Relaxed structures from a DFT study of WOF3 (P212121)

They can include metastable forms and reference structures, such as a clean host or a free molecule. Learned potentials proposed many of the starting structures, and made any amorphous part.

A crystal (WOF3), relaxed in rev-vdW-DF2:
{"group": "P2_12_12_1", "cell": {"a": 5.012, "b": 5.561, "c": 9.231}, "sites": [["F", "4a", 0.0273, 0.1182, 0.7569], ["F", "4a", 0.1589, 0.3486, 0.001], ["F", "4a", 0.216, 0.887, 0.991], ["O", "4a", 0.0096, 0.6211, 0.2531], ["W", "4a", 0.1502, 0.886, 0.3569]]}

A crystal (WOF3, net moment 3.2 μB), relaxed in rev-vdW-DF2:
{"group": "P2_12_12_1", "cell": {"a": 5.018, "b": 5.562, "c": 9.238}, "sites": [["F", "4a", 0.0274, 0.1146, 0.2586], ["F", "4a", 0.1636, 0.3513, 0.5013], ["F", "4a", 0.2195, 0.8877, 0.4921], ["O", "4a", 0.0112, 0.6215, 0.753], ["W", "4a", 0.1487, 0.8865, 0.8572]]}
